Relaxed surfaces of KAl7Cu15InGa8Te32 (P1)

Miller indices refer to the conventional cell with roughly a = 12.1 Å, b = 12.1 Å, c = 12.1 Å, alpha = 90.4°, beta = 90.5°, gamma = 90.4°. A slab's termination, or an adsorbate's site, needn't be the most stable one. Unless it was free, the lattice is the bulk crystal's, which may come from another functional.

A (1-10) slab (14 Al, 30 Cu, 16 Ga, 2 In, 2 K and 64 Te atoms), relaxed in r2SCAN with the first 62 atoms held:
128
Lattice="12.1418 0 0 0.2325 17.1026 0 0 0 30.7974" pbc="T T F"
Te 10.558 4.239 12.017
Ga 9.06 6.528 12.044
Cu 9.177 10.634 12.021
Te 10.604 0.054 12.147
Ga 3.094 2.207 12.081
Te 4.801 12.95 12.086
Cu 9.06 2.109 12.181
Te 4.537 4.424 12.163
Te 4.684 8.557 12.184
Ga 3.26 10.809 12.192
Te 10.794 12.778 12.2
Cu 3.239 15.001 12.158
Ga 9.286 14.979 12.167
Te 4.763 17.093 12.217
Cu 3.031 6.532 12.259
Cu 6.042 0.031 14.324
Al 12.05 0.021 14.317
Te 7.562 2.133 14.276
Al 6.088 4.344 14.317
In 0.121 4.548 14.289
Te 7.661 6.472 14.334
Te 1.522 6.936 14.302
Cu 6.187 8.604 14.306
K 11.232 10.038 14.326
Te 7.761 10.663 14.309
Al 6.267 12.848 14.299
Cu 0.293 12.926 14.289
Te 1.729 15.035 14.271
Te 1.606 2.118 14.359
Te 1.992 10.962 14.383
Te 7.783 15.03 14.358
Te 4.525 0.097 16.428
Ga 3.07 6.506 16.414
Te 4.7 8.628 16.448
Te 10.775 12.83 16.422
Ga 9.046 2.081 16.471
Cu 3.051 2.217 16.535
Te 4.563 4.31 16.483
Cu 9.035 6.448 16.53
Cu 3.316 10.788 16.548
Te 4.797 12.878 16.516
Ga 3.242 15.008 16.469
Cu 9.285 14.951 16.463
Te 10.828 17.048 16.482
Te 10.55 4.342 16.592
Ga 9.141 10.593 16.706
Te 10.561 8.44 16.865
Cu 0.031 0.024 18.496
Al 0.206 12.878 18.535
Te 7.686 14.929 18.512
Al 6.018 0.039 18.617
Te 1.548 2.13 18.632
Te 7.505 2.242 18.618
Cu 6.05 4.349 18.576
Te 1.67 10.673 18.558
Al 0.101 4.323 18.704
Te 7.587 6.39 18.651
Te 1.609 6.496 18.675
Cu 0.127 8.605 18.734
Al 6.136 8.585 18.663
Cu 6.117 12.931 18.701
Te 1.737 15.037 18.668
Te 10.722 8.499 7.333
Te 4.661 4.183 7.592
Te 4.773 12.756 7.615
Te 10.97 17.07 7.658
Te 10.708 4.301 7.825
Te 4.684 8.558 7.814
Te 10.888 12.818 7.859
Te 4.848 17.09 7.865
Cu 9.582 6.537 8.398
Ga 9.581 2.028 8.536
Cu 3.492 2.185 8.5
Ga 3.594 6.274 8.511
Ga 9.733 10.521 8.484
Cu 3.566 10.755 8.502
Ga 3.699 14.826 8.543
Cu 9.803 15.035 8.501
Cu 11.984 8.612 9.56
Cu 6.078 12.971 9.821
Cu 11.965 0.058 9.917
Al 0.112 4.359 9.93
Cu 5.837 4.369 9.882
Te 7.532 6.345 9.898
Al 6.072 0.047 10.041
Te 1.475 2.097 10.004
Al 6.162 8.605 9.983
Te 7.613 10.831 9.993
Al 0.198 12.833 10.036
Te 7.773 14.958 9.993
Te 7.504 2.278 10.107
Te 1.529 6.576 10.078
Te 1.597 10.613 10.064
Te 1.644 15.065 10.125
Te 10.637 8.489 11.735
Te 7.565 10.82 18.803
Te 10.663 0.166 20.604
Te 10.665 12.888 20.617
Ga 9.283 15.308 20.599
Te 4.528 4.359 20.661
Ga 3.276 10.731 20.674
Te 4.68 17.051 20.749
Cu 8.987 2.139 20.777
Te 10.664 4.239 20.809
Ga 9.224 6.461 20.764
Te 4.62 8.476 20.811
Te 10.605 8.756 20.789
Te 4.629 12.993 20.785
Ga 2.976 2.182 20.942
Cu 2.937 6.456 20.927
Cu 8.933 10.86 21.011
Cu 2.927 15.062 20.998
Al 6.837 12.671 22.144
Cu 6.482 0.032 22.208
Al 6.625 4.154 22.16
Al 0.544 8.458 22.23
Cu 0.565 4.411 22.3
Cu 6.628 8.616 22.326
In 0.738 13.24 22.33
Te 7.905 14.958 22.835
Te 7.74 6.387 22.946
Te 1.814 10.665 22.937
Te 7.703 2.053 23.059
Te 1.82 2.406 23.174
Te 1.703 6.474 23.192
Te 7.781 10.634 23.292
Te 1.874 15.401 23.308
K 11.096 0.656 23.889

A (1-10) slab (14 Al, 30 Cu, 16 Ga, 2 In, 2 K and 64 Te atoms), relaxed in r2SCAN with the first 62 atoms held:
128
Lattice="12.1418 0 0 0.2325 17.1026 0 0 0 30.8165" pbc="T T F"
Al 0.101 4.301 12.045
Te 7.581 6.352 12.022
Cu 0.158 8.55 12.006
Te 1.565 2.096 12.067
Al 6.146 8.564 12.127
Te 1.676 10.655 12.141
Te 7.633 10.768 12.127
Cu 6.178 12.874 12.086
Cu 0.022 0.027 12.243
Al 6.031 0.008 12.173
Cu 6.012 4.354 12.21
Te 1.632 6.46 12.177
Al 0.228 12.848 12.214
Te 7.715 14.916 12.16
Te 1.736 15.022 12.184
Te 7.458 2.24 12.302
Te 10.625 8.49 13.922
Ga 3.094 2.207 14.224
Te 10.558 4.239 14.16
Ga 9.06 6.528 14.187
Cu 9.177 10.634 14.164
Te 4.801 12.95 14.229
Te 10.604 0.054 14.291
Cu 9.06 2.109 14.325
Te 4.537 4.424 14.306
Te 4.684 8.557 14.327
Ga 3.26 10.809 14.335
Te 10.794 12.778 14.344
Cu 3.239 15.001 14.301
Ga 9.286 14.979 14.311
Cu 3.031 6.532 14.403
Te 4.763 17.093 14.36
Te 7.562 2.133 16.42
In 0.121 4.548 16.432
Te 1.522 6.936 16.445
Cu 6.187 8.604 16.449
Al 6.267 12.848 16.442
Cu 0.293 12.926 16.432
Te 1.729 15.035 16.414
Cu 6.042 0.031 16.467
Al 12.05 0.021 16.46
Te 1.606 2.118 16.502
Al 6.088 4.344 16.46
Te 7.661 6.472 16.477
K 11.232 10.038 16.47
Te 7.761 10.663 16.452
Te 1.992 10.962 16.527
Te 7.783 15.03 16.501
Te 4.525 0.097 18.571
Ga 9.046 2.081 18.614
Te 4.563 4.31 18.626
Ga 3.07 6.506 18.557
Te 4.7 8.628 18.592
Te 10.775 12.83 18.565
Ga 3.242 15.008 18.612
Cu 9.285 14.951 18.606
Te 10.828 17.048 18.625
Cu 3.051 2.217 18.678
Te 10.55 4.342 18.735
Cu 9.035 6.448 18.674
Cu 3.316 10.788 18.691
Te 4.797 12.878 18.66
K 10.851 0.766 6.883
Te 1.95 1.81 7.469
Te 7.756 6.546 7.524
Te 1.851 10.289 7.522
Te 7.95 15.081 7.689
Te 7.79 10.765 7.846
Te 1.761 15.697 7.836
Te 1.619 6.063 7.918
Te 7.728 2.194 7.978
Al 0.529 8.337 8.489
Cu 6.61 8.57 8.475
In 1.153 12.905 8.516
Cu 6.55 0.001 8.571
Al 6.765 4.522 8.642
Al 6.774 13.05 8.6
Cu 0.723 3.638 8.663
Cu 2.838 2.256 9.79
Cu 8.953 6.198 9.785
Cu 2.978 10.79 9.861
Te 4.545 0.224 10.05
Te 10.667 4.177 9.952
Ga 3.182 6.417 10.015
Te 10.611 8.349 9.991
Te 4.598 8.68 9.983
Ga 9.268 10.647 10.025
Te 4.59 12.911 10.01
Cu 9.166 15.067 10.005
Ga 3.204 15.226 9.951
Te 4.603 4.219 10.064
Te 10.743 12.879 10.091
Te 10.871 17.005 10.152
Ga 9.14 1.958 10.26
Ga 9.124 10.624 18.851
Te 10.555 8.443 19.04
Te 1.535 10.546 20.645
Al 6.067 0.016 20.738
Te 1.45 2.055 20.68
Al 0.176 12.807 20.711
Te 7.74 14.908 20.69
Te 1.652 15.021 20.725
Te 7.528 2.236 20.769
Al 0.114 4.318 20.831
Te 7.541 6.328 20.793
Te 1.52 6.533 20.762
Al 6.155 8.567 20.809
Cu 5.873 4.272 20.905
Te 7.574 10.819 20.945
Cu 12.186 17.067 20.857
Cu 6.024 12.909 20.951
Cu 11.833 8.447 21.23
Ga 9.714 6.746 22.236
Ga 3.559 10.85 22.233
Cu 3.66 14.938 22.239
Ga 9.812 15.181 22.248
Cu 9.576 2.192 22.254
Ga 3.51 2.282 22.268
Cu 3.53 6.38 22.269
Cu 9.655 10.69 22.408
Te 10.726 4.378 22.926
Te 10.887 12.885 22.912
Te 4.838 17.098 22.913
Te 4.651 8.571 22.955
Te 10.732 0.151 23.113
Te 4.646 4.337 23.164
Te 4.719 12.896 23.17
Te 10.705 8.7 23.511

A (01-1) slab (14 Al, 30 Cu, 16 Ga, 2 In, 2 K and 64 Te atoms), relaxed in r2SCAN with the first 62 atoms held:
128
Lattice="12.1344 0 0 -0.2438 17.1156 0 0 0 30.8445" pbc="T T F"
Ga 5.998 8.546 12.013
Ga 11.858 8.471 12.014
Cu 5.934 4.239 12.057
Cu 12.039 4.271 12.129
Te 7.428 6.319 12.069
Te 1.407 6.384 12.135
Te 7.49 10.721 12.063
Al 5.881 12.776 12.053
Al 11.865 12.907 12.104
Te 7.299 14.984 12.125
Te 1.28 15.052 12.065
Cu 5.803 17.107 12.127
Te 1.428 2.155 12.153
Te 7.42 2.173 12.187
Cu 12.13 0.028 12.289
Te 10.274 8.699 13.966
Cu 8.955 6.466 14.118
Te 4.537 4.24 14.198
Cu 2.972 6.277 14.197
Cu 8.851 10.794 14.229
Al 3.019 2.091 14.259
Al 9.052 2.162 14.283
Te 10.578 4.324 14.268
Te 4.479 8.388 14.263
Te 10.425 12.814 14.328
Te 4.419 12.877 14.32
Ga 2.721 15.004 14.284
Ga 8.866 14.974 14.285
Te 4.359 17.08 14.276
Te 10.624 0.017 14.36
In 2.678 10.625 14.432
Te 1.528 1.89 16.444
Ga 0.183 4.146 16.413
Ga 6.006 4.249 16.42
Te 1.795 6.166 16.435
Te 7.56 6.418 16.419
K 10.993 7.076 16.435
Te 7.452 10.718 16.418
Te 1.206 14.845 16.448
Te 7.281 14.94 16.427
Cu 11.883 16.954 16.416
Cu 5.815 17.08 16.422
Te 7.544 2.084 16.47
Al 5.978 8.544 16.511
Cu 11.944 12.661 16.469
Cu 5.883 12.767 16.483
Te 0.995 10.383 16.617
Te 10.572 0.013 18.426
Cu 3.042 2.084 18.527
Te 10.527 4.291 18.54
Te 4.288 17.098 18.52
Cu 9.082 2.139 18.551
Te 4.445 4.236 18.591
Te 4.414 8.507 18.645
Ga 2.783 10.648 18.559
Te 4.36 12.786 18.568
Te 10.45 12.825 18.61
Al 2.779 14.912 18.587
Al 8.864 14.937 18.554
Cu 2.991 6.359 18.664
Cu 8.924 6.464 18.702
Ga 8.889 10.668 18.716
K 10.799 17.055 6.816
Te 7.552 6.396 7.628
Te 1.485 10.586 7.645
Te 7.546 10.652 7.592
Te 1.527 2.164 7.714
Te 1.526 6.396 7.664
Te 1.384 14.947 7.65
Te 7.457 14.986 7.794
Te 7.673 2.109 7.907
Cu 0.396 4.248 8.43
Cu 0.333 8.472 8.352
Cu 6.433 8.536 8.394
Ga 6.348 12.693 8.43
Ga 0.377 12.767 8.354
Cu 6.45 4.294 8.456
Al 6.265 17.088 8.717
Al 8.889 6.408 9.811
Te 10.412 8.611 9.789
Cu 2.845 10.669 9.809
Cu 8.853 10.711 9.826
Cu 2.655 14.923 9.848
Ga 2.859 2.192 9.88
Al 2.833 6.403 9.876
Te 4.392 8.594 9.916
Te 4.461 4.287 9.995
Te 10.563 4.335 10.033
Te 4.256 12.847 9.986
Te 10.359 12.866 9.955
Cu 8.875 15.091 10.023
Te 4.14 17.052 10.12
Te 10.441 17.104 10.15
Ga 9.167 2.067 10.157
Te 1.297 10.713 11.938
Te 10.371 8.623 19.061
Te 1.531 2.071 20.61
Te 1.259 6.523 20.606
Te 7.597 2.051 20.669
Al 5.971 4.099 20.749
Al -0.044 4.163 20.659
Te 7.322 6.41 20.683
Te 1.239 14.884 20.72
Te 7.31 14.857 20.709
Ga 11.777 17.066 20.675
Cu 5.881 8.577 20.809
Te 1.269 10.703 20.771
Te 7.265 10.761 20.811
Cu 11.774 12.812 20.837
Ga 5.724 17.032 20.79
Cu 5.608 12.827 20.869
Cu 11.843 8.629 21.156
Ga 3.326 6.437 22.123
Cu 9.568 2.039 22.237
Ga 9.417 6.418 22.195
Al 9.468 10.705 22.225
Al 3.412 10.841 22.22
Cu 9.361 14.869 22.219
Cu 3.252 14.943 22.262
Te 10.662 4.233 22.88
Te 4.458 4.269 22.89
Te 10.5 17.042 22.91
Te 4.473 8.577 23.01
Te 4.482 17.002 23.034
Te 10.555 12.802 23.104
Te 4.452 12.904 23.176
Te 10.422 8.524 23.34
In 2.356 1.752 23.626

A (110) slab (14 Al, 30 Cu, 16 Ga, 2 In, 2 K and 64 Te atoms), relaxed in r2SCAN with the first 64 atoms held:
128
Lattice="12.1418 0 0 -0.0231 17.2679 0 0 0 32.114" pbc="T T F"
In 11.902 17.17 13.269
Te 4.336 6.332 13.412
Cu 11.969 8.535 13.443
Te 4.177 15.044 13.387
Te 4.226 2.095 13.514
Te 10.213 2.204 13.482
Cu 5.713 4.189 13.481
Al 11.905 4.317 13.508
Al 5.802 8.545 13.521
Te 10.31 10.668 13.545
Te 4.332 10.763 13.498
Al 11.883 12.781 13.504
Cu 5.652 12.947 13.451
Al 5.728 17.197 13.474
Te 10.329 6.446 13.585
Te 10.197 14.897 13.572
Te 1.527 8.624 15.407
Cu 2.714 2.14 15.607
Te 7.168 4.224 15.588
Ga 2.795 6.432 15.553
Cu 2.851 10.788 15.587
Te 7.098 13.033 15.565
Ga 2.734 14.955 15.604
Ga 8.709 2.076 15.743
Te 1.211 4.237 15.701
Cu 8.712 6.26 15.728
Te 7.296 8.549 15.706
Te 1.205 12.798 15.708
Cu 8.7 15.055 15.702
Te 7.201 17.15 15.685
Te 1.245 17.232 15.7
Ga 8.676 10.945 15.783
K 10.767 8.564 16.331
Te 4.188 2.027 17.727
Te 4.235 10.682 17.747
Cu 11.835 4.096 17.806
Al 5.681 4.217 17.792
Te 4.219 6.417 17.805
Cu 5.721 8.539 17.764
Al 5.671 12.897 17.797
Cu 11.803 12.967 17.778
Te 10.244 15.015 17.757
Te 4.17 15.084 17.821
Cu 5.681 17.191 17.787
Al 11.689 17.184 17.797
Te 10.258 2.081 17.879
Te 10.16 6.012 17.871
Te 10.096 11.098 17.937
Te 1.057 8.53 19.433
Ga 8.595 6.271 19.834
Cu 2.566 6.486 19.831
Ga 2.672 2.062 19.919
Te 1.167 4.261 19.896
Te 7.195 8.561 19.897
Ga 2.605 10.641 19.869
Cu 8.57 10.757 19.928
Te 1.144 12.902 19.886
Cu 2.646 15.019 19.913
Ga 8.693 15.028 19.935
Te 1.137 17.132 19.886
Te 7.19 17.219 19.891
Cu 8.715 2.056 19.976
Te 7.116 4.105 20.004
Te 7.122 12.877 19.992
K 0.084 0.097 7.742
Te 9.995 2.258 8.893
Te 4.191 6.506 8.923
Te 10.174 10.681 8.989
Te 4.219 15.111 9.005
Te 10.24 14.885 9.123
Te 4.225 2.132 9.218
Te 4.192 10.755 9.211
Te 10.272 6.351 9.278
Cu 11.322 4.065 9.867
Cu 5.333 8.542 9.862
Al 11.299 8.648 9.933
Cu 11.283 12.728 9.886
Cu 5.344 17.186 9.891
Al 5.216 4.452 9.96
Al 5.267 13.014 9.968
Te 1.272 17.088 10.994
Ga 8.773 15.044 11.149
Cu 8.963 2.143 11.154
Cu 2.972 6.258 11.178
Cu 2.811 15 11.176
Te 1.245 4.265 11.328
Te 1.321 8.414 11.335
Cu 8.997 10.682 11.277
Te 1.217 12.896 11.331
Te 7.377 0.032 11.398
Ga 2.695 2.012 11.356
Ga 8.752 6.398 11.399
Te 7.336 8.645 11.389
Ga 2.703 10.679 11.387
Te 7.309 4.172 11.464
Te 7.354 12.808 11.483
Te 4.212 6.251 21.878
In 11.928 8.536 21.906
Te 10.314 1.953 22.016
Al 5.631 8.498 22.023
Te 4.186 10.718 22.028
Te 10.105 10.788 22.023
Al 11.751 12.901 22.032
Te 4.191 14.908 21.985
Te 4.169 2.045 22.1
Al 11.789 4.148 22.053
Te 10.15 6.271 22.096
Te 10.258 15.086 22.08
Al 5.646 17.128 22.051
Cu 11.925 17.112 22.12
Cu 5.743 4.117 22.189
Cu 5.781 12.796 22.216
Ga 8.204 2.212 23.531
Cu 2.143 1.937 23.595
Ga 2.284 6.375 23.561
Cu 2.207 10.661 23.584
Ga 7.971 10.885 23.598
Cu 8.235 14.984 23.59
Ga 2.143 15.145 23.559
Cu 8.174 6.365 23.666
Te 1.035 12.838 24.237
Te 7.101 17.184 24.236
Te 1.078 4.172 24.268
Te 6.999 8.53 24.277
Te 7.03 4.279 24.418
Te 1.134 8.53 24.413
Te 0.935 17.182 24.434
Te 6.976 13.026 24.49

A (10-1) slab (14 Al, 30 Cu, 16 Ga, 2 In, 2 K and 64 Te atoms), relaxed in r2SCAN with the first 64 atoms held:
128
Lattice="12.1706 0 0 0.2201 17.0738 0 0 0 30.901" pbc="T T F"
Te 1.506 6.446 12.023
Cu 12.249 8.613 12.018
Te 7.577 10.746 12.003
Te 1.591 2.099 12.138
Al 6.152 4.323 12.088
Cu 6.221 8.548 12.065
Cu 6.165 12.884 12.067
Te 1.712 14.904 12.144
Te 7.643 2.166 12.206
Al 12.177 4.196 12.158
Te 7.68 6.434 12.162
Te 1.632 10.682 12.152
Cu 12.332 12.818 12.174
Te 7.764 14.871 12.195
Ga 12.303 17.047 12.242
Ga 6.31 17.071 12.168
Te 10.595 8.386 13.921
Ga 9.202 10.558 14.058
Cu 3.004 2.127 14.299
Cu 9.153 2.136 14.319
Te 4.63 4.174 14.311
Te 10.653 4.255 14.32
Cu 9.138 6.34 14.281
Te 4.824 8.66 14.265
Ga 3.205 10.863 14.319
Te 10.865 12.755 14.31
Te 4.878 12.89 14.265
Al 9.345 14.922 14.334
Al 3.256 14.972 14.287
Te 4.561 0.065 14.35
Te 10.636 0.03 14.45
In 2.979 6.489 14.493
Cu 6.087 0.009 16.447
Te 7.624 2.098 16.408
Te 1.553 2.153 16.434
Cu 6.302 12.793 16.437
Cu 0.326 12.88 16.446
Te 1.69 15.046 16.434
Cu 0.027 0.088 16.463
Ga 0.067 4.354 16.495
Te 7.792 6.393 16.489
K 11.264 9.987 16.458
Te 7.813 10.687 16.467
Te 1.996 10.892 16.536
Te 7.753 14.935 16.462
Ga 6.171 4.303 16.552
Al 6.267 8.556 16.551
Te 1.275 6.711 16.664
Te 10.693 0.007 18.528
Ga 3.314 14.946 18.523
Te 4.627 0.032 18.592
Al 9.15 2.138 18.577
Al 3.053 2.173 18.618
Te 4.537 4.374 18.633
Cu 2.996 6.458 18.557
Te 4.638 8.511 18.641
Te 10.845 12.743 18.566
Te 4.797 12.765 18.562
Ga 9.33 14.94 18.6
Te 10.704 4.27 18.686
Cu 9.122 6.292 18.721
Cu 3.299 10.695 18.714
Cu 9.244 10.628 18.761
Te 10.547 8.386 18.95
K 10.942 0.245 6.763
Te 7.8 2.116 7.699
Te 1.659 6.31 7.727
Te 7.805 6.357 7.706
Te 1.66 15.045 7.719
Te 1.523 2.007 7.839
Te 1.748 10.637 7.791
Te 7.804 10.665 7.766
Te 7.912 14.925 7.833
Cu 0.607 8.475 8.398
Cu 6.686 8.489 8.432
Cu 0.549 4.143 8.479
Cu 6.652 4.254 8.481
Ga 0.622 12.907 8.466
Al 6.643 0.087 8.636
Ga 6.601 12.804 8.563
Ga 3.133 6.336 9.82
Cu 2.912 2.17 9.888
Ga 9.142 6.38 9.899
Te 10.773 8.518 9.89
Cu 3.019 15.009 9.885
Te 4.47 0.001 10.043
Cu 9.036 2.046 10.019
Te 4.607 4.134 9.972
Te 10.652 4.179 10.001
Te 4.707 8.482 10
Al 3.16 10.601 9.994
Al 9.292 10.659 9.962
Te 10.614 0.036 10.11
Te 4.548 12.906 10.085
Te 10.757 12.878 10.117
Cu 9.286 15.073 10.089
Te 1.474 2.137 20.723
Te 7.538 2.161 20.676
Te 7.398 6.341 20.702
Te 1.544 6.433 20.675
Te 1.721 10.801 20.705
Te 1.705 15.034 20.652
Cu 5.972 0.007 20.809
Cu 5.932 4.212 20.83
Cu 0.081 4.303 20.793
Ga 6.217 8.691 20.762
Te 7.753 10.82 20.805
Al 12.275 12.931 20.802
Te 7.824 15.062 20.785
Cu 12.24 17.06 20.764
Ga 0.125 8.746 20.906
Al 6.158 12.959 20.853
Al 9.823 6.75 21.421
Ga 9.673 2.259 22.207
Al 3.605 6.408 22.186
Ga 3.543 2.047 22.305
Cu 3.659 10.782 22.302
Cu 9.805 10.821 22.307
Cu 9.903 15.127 22.267
Te 10.668 4.591 22.795
Te 10.822 0.161 23.039
Te 4.744 8.574 22.973
Te 10.784 8.584 23.043
Te 10.969 12.95 23.002
Te 4.775 0.032 23.082
Te 4.673 4.252 23.11
Te 4.912 12.803 23.088
In 2.733 14.925 23.605
